Relaxed point defects in LiNaNb2Te4 (P-3m1)

Each is one defect in a periodic cell, named by the atoms that it adds and removes. Nearby atoms may have rearranged, and its site needn't be the most stable one. Unless it was free, the lattice is the bulk crystal's, which may come from another functional.

Te in place of one Na atom (Li7Na6Nb14Te29, charge -2, atomic moments summing to 0.8 μB), loosely relaxed in r2SCAN+rVV10:
56
Lattice="7.5744 6.5596 0 -1.8936 9.8394 0 0 0 15.3344" pbc="T T T"
Li 0.015 0.02 0.008
Li 3.778 6.579 0.017
Li 1.906 9.863 0.021
Li 3.778 13.133 0.003
Te 5.663 5.481 1.75
Te 0.016 2.235 1.782
Te 1.857 5.475 1.786
Te 0.04 8.743 1.779
Te 3.822 8.804 1.776
Te 5.698 12.03 1.802
Te 1.879 12.057 1.798
Nb 0.029 0.041 3.492
Nb 3.716 6.623 3.491
Nb 1.934 9.867 3.539
Nb 3.794 13.106 3.536
Nb 1.89 3.323 3.581
Nb 0.004 6.57 3.581
Nb 5.705 9.853 3.581
Te 5.625 5.513 5.097
Te 0.019 2.175 5.338
Te 0.045 8.797 5.266
Te 1.89 12.041 5.346
Te 1.9 5.503 5.385
Te 3.787 8.757 5.362
Te 5.677 12.023 5.362
Na 1.831 3.238 7.684
Na 3.964 6.497 7.705
Na -0.166 6.73 7.657
Na 5.754 9.695 7.665
Na 1.743 9.805 7.673
Na 3.699 12.908 7.68
Te 5.088 15.454 7.655
Te 0.001 4.404 9.996
Te 3.795 4.36 9.99
Te 1.904 7.646 9.969
Te -0.027 10.936 10.005
Te 3.796 10.927 9.982
Te 5.705 7.733 10.075
Te 5.748 14.194 10.218
Nb 0.014 0.039 11.844
Nb 1.895 3.283 11.769
Nb 3.803 6.578 11.761
Nb 1.892 9.844 11.759
Nb 5.679 9.887 11.811
Nb 3.781 13.112 11.804
Nb 0.073 6.543 11.851
Te 3.78 4.398 13.53
Te 0.025 4.363 13.57
Te 1.943 7.685 13.552
Te 5.667 7.683 13.57
Te 3.766 10.947 13.553
Te 0.034 10.957 13.56
Te 5.694 14.212 13.594
Li 1.916 3.298 15.329
Li 0.017 6.569 15.315
Li 5.692 9.874 15.319

Te in place of one Li atom (Li6Na7Nb14Te29, charge -1), loosely relaxed in r2SCAN+rVV10:
56
Lattice="7.5744 6.5596 0 -1.8936 9.8394 0 0 0 15.3344" pbc="T T T"
Li 5.715 9.808 0.061
Li 0.076 6.547 0.174
Li 3.694 13.092 0.194
Te -0.002 2.159 1.959
Te 1.908 5.487 1.99
Te 3.782 8.771 2.013
Te 1.875 12.02 2.001
Te 5.676 11.995 2.01
Te 5.5 5.554 2.16
Te 0.175 8.814 2.151
Nb 0.006 0.028 3.782
Nb 1.874 3.301 3.755
Nb 0.006 6.561 3.773
Nb 5.702 9.837 3.773
Nb 3.765 13.132 3.775
Nb 3.693 6.639 3.876
Nb 1.989 9.907 3.87
Te 0.013 2.195 5.523
Te 5.67 5.488 5.549
Te 5.673 12.045 5.521
Te 1.834 5.453 5.559
Te 0.016 8.759 5.55
Te 3.843 8.803 5.61
Te 1.879 12.102 5.555
Na 3.77 6.567 7.624
Na 1.896 9.864 7.628
Na 0.008 0.045 7.666
Na 1.885 3.293 7.66
Na 0.013 6.559 7.677
Na 5.716 9.889 7.656
Na 3.762 13.132 7.671
Te 5.687 14.215 9.711
Te 0.003 4.305 9.802
Te 3.73 4.438 9.798
Te 1.95 7.697 9.799
Te 5.621 7.701 9.773
Te 3.782 10.897 9.79
Te 0.088 10.99 9.782
Nb 0.011 0.154 11.431
Nb 0.128 6.491 11.469
Nb 3.663 13.063 11.476
Nb 1.909 3.301 11.601
Nb 3.79 6.59 11.603
Nb 1.912 9.849 11.6
Nb 5.658 9.843 11.591
Te 5.695 14.225 12.798
Te 5.721 7.669 13.341
Te -0.024 10.938 13.334
Te -0.008 4.405 13.373
Te 3.822 4.375 13.387
Te 1.872 7.645 13.383
Te 3.786 10.965 13.389
Li 1.85 3.226 15.329
Li 3.91 6.572 15.322
Li 1.781 9.837 15.316
Te 5.642 14.96 15.275

Te in place of one Nb atom (Li7Na7Nb13Te29, charge +1), relaxed in r2SCAN+rVV10:
56
Lattice="7.5744 6.5596 0 -1.8936 9.8394 0 0 0 15.3344" pbc="T T T"
Li -1.85 9.819 0.023
Te 0.093 2.425 1.764
Te 5.553 5.279 1.799
Te 1.918 5.518 1.783
Te 3.853 8.728 1.841
Te 0.016 8.721 1.901
Te 1.823 11.921 1.858
Te 5.685 12.07 1.872
Nb 1.985 3.435 3.634
Nb 0.074 6.528 3.636
Nb 3.726 6.523 3.643
Nb 1.967 9.744 3.637
Nb 5.703 9.917 3.645
Nb 3.658 12.986 3.629
Te 6.744 7.073 3.695
Te 0.042 8.701 5.408
Te 3.846 8.736 5.447
Te 1.822 11.915 5.409
Te 5.669 12.089 5.395
Te 0.098 2.502 5.548
Te 5.483 5.242 5.506
Te 1.91 5.521 5.485
Na -1.868 9.831 7.593
Na 0.01 6.583 7.696
Na 3.802 6.588 7.75
Na 1.868 9.749 7.685
Na 5.676 9.872 7.732
Na 1.995 3.313 7.787
Na 3.788 13.017 7.763
Te 0.025 4.368 9.924
Te 3.827 4.368 9.94
Te 1.922 7.633 9.931
Te 5.731 7.643 9.912
Te 0.017 10.916 9.911
Te 3.802 10.902 9.929
Te 5.703 14.205 9.91
Nb 1.915 3.258 11.691
Nb 0.016 6.552 11.688
Nb 3.839 6.558 11.693
Nb -1.865 9.821 11.686
Nb 1.9 9.82 11.688
Nb 5.712 9.818 11.692
Nb 3.827 13.096 11.689
Te 3.832 4.361 13.445
Te 1.922 7.639 13.445
Te 0.025 4.377 13.458
Te 5.735 7.641 13.474
Te 0.019 10.913 13.465
Te 3.8 10.902 13.452
Te 5.706 14.205 13.465
Li 1.979 3.318 15.18
Li 3.818 6.577 15.227
Li 5.688 9.883 15.245
Li 3.785 13.008 15.232
Li 0.019 6.646 15.295
Li 1.86 9.731 15.302

Te in place of one Nb atom (Li7Na7Nb13Te29, charge -1), relaxed in r2SCAN+rVV10:
56
Lattice="7.5744 6.5596 0 -1.8936 9.8394 0 0 0 15.3344" pbc="T T T"
Li 0.024 6.647 0.047
Li 0.059 0.059 0.114
Li 1.909 3.304 0.067
Li 1.964 9.758 0.066
Li 5.778 9.888 0.086
Te 5.435 5.334 1.387
Te 1.956 5.513 1.843
Te 0.065 2.295 1.881
Te 3.935 8.706 1.932
Te 0.087 8.762 1.873
Te 1.95 11.999 1.891
Te 5.692 12.173 1.9
Nb 1.992 3.375 3.639
Nb 0.109 6.577 3.634
Nb 1.991 9.814 3.635
Nb 5.78 9.994 3.644
Te 6.835 6.146 3.683
Nb 3.911 6.382 3.661
Nb 3.72 13.326 3.655
Te 0.066 2.335 5.442
Te 1.933 5.502 5.429
Te 0.123 8.731 5.436
Te 3.931 8.724 5.36
Te 1.938 11.981 5.379
Te 5.698 12.175 5.389
Te 5.359 5.281 5.924
Na 0.048 0.042 7.536
Na 1.955 3.312 7.622
Na 0.004 6.602 7.65
Na 1.94 9.796 7.623
Na 5.75 9.867 7.613
Na 3.648 6.705 7.789
Na 3.804 12.928 7.792
Te -0.001 4.38 9.888
Te 3.768 4.362 9.912
Te 5.69 7.646 9.896
Te 1.865 7.662 9.936
Te -0.003 10.931 9.881
Te 3.788 10.889 9.924
Te 5.664 14.221 9.901
Nb 0.004 0.002 11.674
Nb 1.869 3.265 11.665
Nb 3.791 6.55 11.679
Nb -0.035 6.551 11.673
Nb 1.864 9.85 11.679
Nb 5.704 9.823 11.67
Nb 3.775 13.107 11.679
Te 3.748 4.35 13.433
Te 1.864 7.662 13.421
Te 3.796 10.891 13.437
Te -0.002 4.382 13.454
Te 5.697 7.658 13.451
Te -0.005 10.941 13.468
Te 5.672 14.22 13.455
Li 3.658 6.688 15.178
Li 3.767 12.926 15.218

Te in place of one Nb atom (Li7Na7Nb13Te29, charge -3), loosely relaxed in r2SCAN+rVV10:
56
Lattice="7.5744 6.5596 0 -1.8936 9.8394 0 0 0 15.3344" pbc="T T T"
Li 1.952 3.325 0.11
Li -0.025 6.627 0.111
Li 0.113 0.106 0.182
Li 1.988 9.729 0.161
Li 5.775 9.888 0.181
Te 5.489 5.382 1.25
Te 0.119 2.31 1.847
Te 1.957 5.544 1.782
Te 0.05 8.754 1.872
Te 1.982 11.992 1.889
Te 5.642 12.127 1.932
Te 3.92 8.646 1.961
Nb 2.036 3.449 3.627
Nb 0.099 6.548 3.641
Nb 1.953 9.787 3.637
Nb 5.81 9.897 3.646
Nb 3.699 13.422 3.641
Nb 3.945 6.242 3.653
Te 6.764 6.16 3.691
Te 3.916 8.674 5.341
Te 1.977 11.992 5.365
Te 5.637 12.125 5.352
Te 0.124 2.355 5.468
Te 1.939 5.522 5.473
Te 0.097 8.724 5.451
Te 5.448 5.353 6.055
Na 0.097 0.084 7.549
Na 5.744 9.847 7.549
Na 1.99 3.329 7.606
Na -0.045 6.58 7.589
Na 1.946 9.794 7.562
Na 3.627 6.748 7.781
Na 3.83 12.903 7.762
Te -0.019 4.38 9.872
Te 3.764 4.367 9.901
Te 1.846 7.663 9.929
Te 5.681 7.655 9.896
Te -0.006 10.934 9.875
Te 3.775 10.886 9.913
Te 5.658 14.215 9.895
Nb 0 0.001 11.669
Nb 1.856 3.273 11.653
Nb -0.043 6.545 11.667
Nb 3.777 6.556 11.677
Nb 1.856 9.847 11.674
Nb 5.691 9.837 11.663
Nb 3.767 13.102 11.672
Te 3.736 4.345 13.423
Te 1.846 7.665 13.424
Te 5.691 7.675 13.44
Te 3.784 10.889 13.44
Te 5.668 14.213 13.445
Te -0.016 4.379 13.454
Te -0.007 10.946 13.455
Li 3.655 6.733 15.19
Li 3.776 12.918 15.254

Te in place of one Nb atom (Li7Na7Nb13Te29, charge -2, atomic moments summing to 0.8 μB), loosely relaxed in r2SCAN+rVV10:
56
Lattice="7.5744 6.5596 0 -1.8936 9.8394 0 0 0 15.3344" pbc="T T T"
Li 1.937 3.318 0.09
Li -0.004 6.631 0.082
Li 1.991 9.739 0.13
Li 0.1 0.093 0.16
Li 5.782 9.901 0.152
Te 5.467 5.361 1.303
Te 1.956 5.527 1.798
Te 0.102 2.306 1.856
Te 0.073 8.756 1.87
Te 1.96 12 1.9
Te 5.668 12.159 1.922
Te 3.934 8.678 1.953
Nb 2.009 3.43 3.638
Nb 0.123 6.555 3.643
Nb 1.972 9.803 3.637
Nb 5.814 9.949 3.649
Te 6.791 6.148 3.676
Nb 3.915 6.306 3.659
Nb 3.695 13.399 3.65
Te 3.924 8.694 5.346
Te 0.104 8.734 5.441
Te 1.949 11.987 5.37
Te 5.666 12.159 5.368
Te 0.106 2.332 5.456
Te 1.936 5.511 5.473
Te 5.402 5.307 5.992
Na -1.832 9.892 7.549
Na 1.964 3.32 7.619
Na -0.026 6.593 7.618
Na 1.942 9.789 7.594
Na 5.757 9.856 7.569
Na 3.638 6.723 7.786
Na 3.816 12.907 7.776
Te -0.012 4.378 9.876
Te 3.761 4.362 9.906
Te 1.853 7.658 9.929
Te 5.686 7.654 9.893
Te -0.01 10.931 9.876
Te 3.783 10.884 9.914
Te 5.66 14.213 9.897
Nb 1.86 3.267 11.658
Nb -0.039 6.545 11.666
Nb 3.785 6.554 11.674
Nb 7.572 6.557 11.669
Nb 1.858 9.846 11.67
Nb 5.696 9.831 11.663
Nb 3.766 13.102 11.672
Te 3.74 4.348 13.426
Te -0.012 4.379 13.449
Te 1.854 7.664 13.419
Te 5.694 7.669 13.443
Te 3.787 10.887 13.435
Te 5.668 14.211 13.444
Te -0.007 10.939 13.458
Li 3.658 6.732 15.193
Li 3.782 12.916 15.242

One interstitial Li atom (Li17Na16Nb32Te64, charge +1), relaxed in r2SCAN+rVV10:
129
Lattice="15.1488 0 0 7.5744 13.1193 0 0 0 15.3344" pbc="T T T"
Li 1.895 1.093 0.861
Te 3.884 2.241 1.852
Te 7.59 2.191 1.878
Te 11.345 2.191 1.877
Te 15.054 2.242 1.852
Te 5.695 5.478 1.877
Te 9.468 5.465 1.879
Te 13.244 5.477 1.879
Te 17.042 5.492 1.876
Te 7.57 8.731 1.878
Te 11.366 8.727 1.878
Te 15.148 8.746 1.873
Te 18.936 8.746 1.873
Te 9.469 11.915 1.852
Te 13.278 12.012 1.878
Te 17.046 12.024 1.872
Te 20.807 12.012 1.875
Nb 3.784 -0.001 3.616
Nb 1.892 3.275 3.615
Nb 3.792 6.56 3.65
Nb 17.04 9.835 3.648
Nb 7.574 13.116 3.615
Nb 7.581 0 3.65
Nb 11.355 0.001 3.651
Nb 5.711 3.295 3.665
Nb 9.467 3.277 3.66
Nb 13.222 3.294 3.665
Nb 7.574 6.557 3.66
Nb 11.358 6.556 3.661
Nb 15.142 6.561 3.651
Nb 5.679 9.831 3.651
Nb 9.466 9.8 3.665
Nb 13.254 9.83 3.651
Te 3.787 2.187 5.398
Te 7.58 2.18 5.434
Te 11.356 2.18 5.436
Te 15.151 2.185 5.397
Te 5.68 5.473 5.434
Te 9.467 5.464 5.433
Te 13.257 5.473 5.433
Te 17.045 5.451 5.406
Te 7.567 8.743 5.436
Te 11.369 8.743 5.434
Te 15.152 8.747 5.424
Te 18.934 8.747 5.422
Te 9.47 12.026 5.397
Te 13.244 12.032 5.407
Te 17.045 12.021 5.422
Te 20.842 12.033 5.407
Na 0.009 0.005 7.654
Na 3.776 0.004 7.657
Na 1.894 3.267 7.657
Na 5.67 3.273 7.663
Na 9.465 3.276 7.665
Na 13.266 3.276 7.66
Na 7.57 6.56 7.665
Na 11.363 6.56 7.658
Na 15.16 6.552 7.66
Na 18.929 6.556 7.656
Na 13.254 9.849 7.662
Na 17.043 9.84 7.662
Na 9.469 9.851 7.661
Na 20.827 9.851 7.661
Na 15.14 13.112 7.656
Na 18.943 13.112 7.663
Te 1.892 1.093 9.929
Te 5.671 1.086 9.9
Te 9.465 1.084 9.882
Te 13.263 1.089 9.899
Te 3.777 4.367 9.899
Te 7.57 4.372 9.88
Te 11.36 4.374 9.88
Te 15.157 4.367 9.9
Te 5.672 7.657 9.882
Te 9.467 7.652 9.88
Te 13.259 7.655 9.881
Te 17.041 7.656 9.888
Te 7.573 10.943 9.901
Te 11.359 10.944 9.9
Te 15.151 10.931 9.889
Te 18.93 10.93 9.89
Nb 9.467 3.276 11.649
Nb 7.571 6.564 11.649
Nb 3.792 -0.001 11.689
Nb 15.144 0 11.69
Nb 5.689 3.285 11.66
Nb 13.247 3.287 11.66
Nb 17.045 3.286 11.689
Nb 11.367 6.563 11.65
Nb 15.15 6.569 11.658
Nb 18.936 6.568 11.659
Nb 9.468 9.831 11.66
Nb 13.262 9.838 11.657
Nb 17.043 9.84 11.664
Nb 20.823 9.839 11.66
Nb 15.154 13.116 11.66
Nb 18.932 13.117 11.658
Te 5.709 1.102 13.436
Te 9.467 1.096 13.433
Te 13.222 1.104 13.436
Te 3.811 4.392 13.435
Te 7.587 4.381 13.426
Te 11.345 4.379 13.427
Te 15.123 4.394 13.434
Te 5.683 7.649 13.433
Te 9.467 7.635 13.427
Te 13.251 7.651 13.432
Te 17.041 7.655 13.441
Te 7.568 10.9 13.437
Te 11.367 10.9 13.434
Te 15.15 10.927 13.442
Te 18.93 10.931 13.443
Te 1.893 1.092 13.482
Li 17.04 3.588 15.226
Li 11.626 12.96 15.233
Li 22.463 12.973 15.227
Li 7.569 0.016 15.292
Li 11.347 0.004 15.32
Li 5.729 3.308 15.279
Li 9.466 3.285 15.318
Li 13.206 3.309 15.279
Li 15.133 6.548 15.293
Li 3.797 6.568 15.321
Li 7.58 6.556 15.318
Li 11.356 6.555 15.318
Li 5.696 9.834 15.291
Li 9.467 9.782 15.281
Li 13.258 9.824 15.321
Li 17.041 9.838 15.325

One Na vacancy (Li16Na15Nb32Te64, charge -1), relaxed in r2SCAN+rVV10:
127
Lattice="15.1488 0 0 7.5744 13.1193 0 0 0 15.3344" pbc="T T T"
Li 0 -0.001 0
Li 3.799 -0.001 0
Li 7.574 -0.001 0
Li 11.349 -0.001 0.001
Li 1.899 3.289 0
Li 5.682 3.28 0
Li 9.466 3.28 0
Li 13.249 3.289 0
Li 3.787 6.558 0
Li 7.574 6.557 0
Li 11.361 6.559 0.001
Li 15.148 6.561 0.001
Li 5.674 9.828 0.001
Li 9.473 9.829 0.001
Li 13.256 9.837 0
Li 17.04 9.837 0.001
Te 3.789 2.187 1.879
Te 7.574 2.183 1.882
Te 11.36 2.187 1.879
Te 15.149 2.193 1.86
Te 5.678 5.468 1.883
Te 9.47 5.468 1.883
Te 13.257 5.47 1.884
Te 17.04 5.47 1.884
Te 7.574 8.744 1.879
Te 11.365 8.746 1.884
Te 15.149 8.746 1.886
Te 18.932 8.745 1.884
Te 9.474 12.023 1.86
Te 13.258 12.022 1.883
Te 17.04 12.022 1.883
Te 20.824 12.023 1.86
Nb 13.264 3.273 3.65
Nb 17.03 3.273 3.649
Nb 9.468 9.849 3.649
Nb 20.826 9.849 3.65
Nb 7.573 13.117 3.632
Nb 18.944 13.109 3.649
Nb 5.681 3.279 3.657
Nb 9.465 3.279 3.656
Nb 7.573 6.555 3.657
Nb 11.363 6.56 3.663
Nb 15.147 6.558 3.663
Nb 18.931 6.559 3.663
Nb 13.254 9.837 3.662
Nb 17.04 9.837 3.662
Nb 11.351 13.109 3.65
Nb 15.147 13.114 3.663
Te 3.78 2.182 5.422
Te 7.575 2.186 5.432
Te 11.368 2.181 5.422
Te 15.15 2.153 5.42
Te 5.68 5.466 5.432
Te 9.469 5.466 5.432
Te 13.259 5.452 5.436
Te 17.039 5.451 5.436
Te 15.149 8.746 5.437
Te 7.575 8.753 5.422
Te 11.352 8.755 5.436
Te 18.946 8.755 5.435
Te 9.44 12.042 5.42
Te 13.243 12.028 5.435
Te 17.056 12.028 5.435
Te 20.858 12.041 5.421
Na 7.574 -0.001 7.668
Na 1.85 3.201 7.673
Na 13.3 3.199 7.666
Na 5.672 3.274 7.667
Na 9.477 3.275 7.667
Na 15.149 6.549 7.668
Na 3.786 6.558 7.668
Na 7.574 6.569 7.667
Na 11.361 6.558 7.668
Na 13.246 9.843 7.668
Na 17.05 9.844 7.668
Na 5.721 9.911 7.667
Na 9.42 9.916 7.669
Na 11.277 13.117 7.666
Na 19.022 13.117 7.67
Te 1.864 1.074 9.914
Te 5.666 1.089 9.9
Te 9.48 1.089 9.9
Te 13.282 1.075 9.915
Te 3.777 4.362 9.901
Te 7.573 4.372 9.898
Te 11.371 4.362 9.9
Te 15.147 4.365 9.913
Te 5.683 7.665 9.9
Te 9.462 7.665 9.9
Te 13.254 7.651 9.903
Te 17.042 7.652 9.903
Te 11.353 10.936 9.913
Te 15.147 10.932 9.903
Te 18.941 10.934 9.914
Te 7.572 10.965 9.915
Nb 0 0.001 11.705
Nb 3.778 0.008 11.685
Nb 7.575 0.004 11.673
Nb 11.371 0.007 11.685
Nb 1.896 3.268 11.684
Nb 5.682 3.281 11.673
Nb 9.468 3.281 11.672
Nb 13.254 3.268 11.686
Nb 3.791 6.558 11.673
Nb 7.575 6.559 11.672
Nb 11.359 6.558 11.672
Nb 15.15 6.563 11.678
Nb 5.693 9.844 11.685
Nb 9.457 9.845 11.685
Nb 13.257 9.838 11.678
Nb 17.04 9.839 11.679
Te 7.574 4.372 13.449
Te 1.898 1.095 13.475
Te 5.682 1.095 13.451
Te 9.465 1.096 13.452
Te 13.248 1.095 13.476
Te 3.79 4.371 13.451
Te 11.357 4.372 13.451
Te 15.148 4.373 13.456
Te 5.681 7.648 13.452
Te 9.465 7.648 13.451
Te 13.251 7.649 13.452
Te 17.044 7.65 13.453
Te 7.573 10.925 13.476
Te 11.362 10.931 13.456
Te 15.147 10.934 13.452
Te 18.934 10.93 13.456

One Li vacancy (Li15Na16Nb32Te64, charge -1), relaxed in r2SCAN+rVV10:
127
Lattice="15.1488 0 0 7.5744 13.1193 0 0 0 15.3344" pbc="T T T"
Li 3.739 0.002 0.007
Li 7.571 0.002 0.003
Li 13.271 3.242 -0.001
Li 17.018 3.243 0.004
Li 5.673 3.279 0.007
Li 9.469 3.279 0.007
Li 7.571 6.567 0.007
Li 11.357 6.562 0.003
Li 15.144 6.554 -0.001
Li 18.933 6.561 0.002
Li 17.045 9.844 -0.001
Li 9.431 9.887 0.004
Li 20.848 9.877 0.011
Te 3.779 2.186 1.886
Te 7.572 2.19 1.879
Te 11.365 2.185 1.886
Te 15.146 2.151 1.877
Te 5.677 5.469 1.88
Te 9.465 5.468 1.88
Te 13.256 5.459 1.874
Te 17.034 5.459 1.874
Te 15.146 8.748 1.873
Te 7.571 8.755 1.886
Te 11.353 8.759 1.873
Te 18.939 8.758 1.874
Te 9.432 12.048 1.877
Te 13.242 12.028 1.874
Te 17.052 12.03 1.873
Te 20.859 12.048 1.877
Nb 15.144 0 3.673
Nb 5.679 3.281 3.658
Nb 9.462 3.281 3.657
Nb 13.266 3.276 3.656
Nb 17.023 3.277 3.656
Nb 7.57 6.557 3.658
Nb 11.36 6.563 3.651
Nb 15.144 6.561 3.652
Nb 18.928 6.562 3.651
Nb 13.252 9.838 3.652
Nb 17.037 9.84 3.652
Nb 9.467 9.855 3.656
Nb 20.821 9.855 3.656
Nb 11.347 13.109 3.656
Nb 15.144 13.116 3.65
Nb 18.942 13.109 3.656
Te 3.782 2.187 5.427
Te 7.573 2.184 5.429
Te 11.361 2.188 5.427
Te 15.146 2.192 5.442
Te 5.674 5.47 5.43
Te 9.47 5.47 5.429
Te 13.252 5.468 5.426
Te 17.039 5.468 5.426
Te 11.358 8.749 5.426
Te 15.147 8.747 5.426
Te 18.933 8.749 5.426
Te 7.572 8.751 5.426
Te 9.468 12.027 5.442
Te 13.252 12.027 5.426
Te 17.04 12.028 5.426
Te 20.824 12.027 5.442
Na 3.788 0.002 7.668
Na 7.57 0.001 7.673
Na 11.356 0.002 7.669
Na 15.145 0.002 7.673
Na 5.676 3.279 7.669
Na 9.467 3.28 7.67
Na 13.25 3.283 7.67
Na 17.041 3.284 7.669
Na 7.573 6.563 7.668
Na 11.358 6.562 7.673
Na 15.147 6.56 7.669
Na 18.93 6.562 7.673
Na 9.466 9.837 7.669
Na 13.251 9.841 7.668
Na 17.041 9.841 7.668
Na 20.825 9.838 7.668
Te 1.893 1.097 9.898
Te 5.675 1.096 9.914
Te 9.464 1.095 9.914
Te 13.248 1.096 9.899
Te 3.784 4.373 9.915
Te 7.57 4.376 9.912
Te 11.358 4.374 9.914
Te 15.145 4.371 9.913
Te 5.678 7.654 9.914
Te 9.462 7.655 9.914
Te 13.249 7.653 9.911
Te 17.04 7.654 9.912
Te 7.57 10.93 9.898
Te 11.356 10.936 9.912
Te 15.145 10.936 9.911
Te 18.936 10.936 9.913
Nb 3.774 0.014 11.684
Nb 7.572 0.005 11.689
Nb 11.37 0.014 11.684
Nb 15.148 0.003 11.666
Nb 1.896 3.268 11.684
Nb 5.68 3.283 11.688
Nb 9.464 3.283 11.687
Nb 13.248 3.268 11.684
Nb 3.787 6.561 11.69
Nb 7.572 6.561 11.688
Nb 11.356 6.562 11.689
Nb 15.146 6.564 11.683
Nb 5.693 9.845 11.684
Nb 9.451 9.846 11.683
Nb 13.254 9.841 11.683
Nb 17.039 9.842 11.683
Te 1.856 1.075 13.463
Te 5.666 1.094 13.465
Te 9.474 1.094 13.466
Te 13.286 1.074 13.463
Te 3.778 4.364 13.466
Te 7.571 4.374 13.466
Te 11.363 4.365 13.466
Te 15.145 4.367 13.454
Te 5.683 7.664 13.466
Te 9.458 7.663 13.465
Te 13.252 7.654 13.461
Te 17.037 7.654 13.462
Te 11.353 10.937 13.453
Te 15.145 10.932 13.461
Te 18.94 10.937 13.454
Te 7.57 10.972 13.462
Li 11.398 0.008 15.333
Li 13.246 9.844 15.333
